Relaxed structures from a DFT study of gaseous HfCl2Br; name: bromodichlorohafnium

They can include metastable forms and fragments. An ion may have rearranged or come apart. Learned potentials proposed many of the starting structures.

The neutral form of HfCl2Br (1 Br, 2 Cl and 1 Hf atoms, doublet), relaxed in ωB97X-D3(BJ):
4
pbc="F F F"
Hf -0.03 0.012 -0.004
Cl -0.47 1.143 -1.986
Cl -1.695 -0.165 1.607
Br 2.195 -0.99 0.384

The cation of HfCl2Br (1 Br, 2 Cl and 1 Hf atoms, charge +1, singlet), relaxed in ωB97X-D3(BJ):
4
pbc="F F F"
Hf -0.199 -0.43 -0.225
Cl -0.395 1.209 -1.76
Cl -1.494 -0.027 1.576
Br 2.088 -0.752 0.409

The anion of HfCl2Br (1 Br, 2 Cl and 1 Hf atoms, charge -1, singlet), relaxed in ωB97X-D3(BJ):
4
pbc="F F F"
Hf -0.021 -0.009 -0.006
Cl -0.156 -1.743 -1.629
Cl -2.045 0.84 0.91
Br 2.222 0.912 0.725
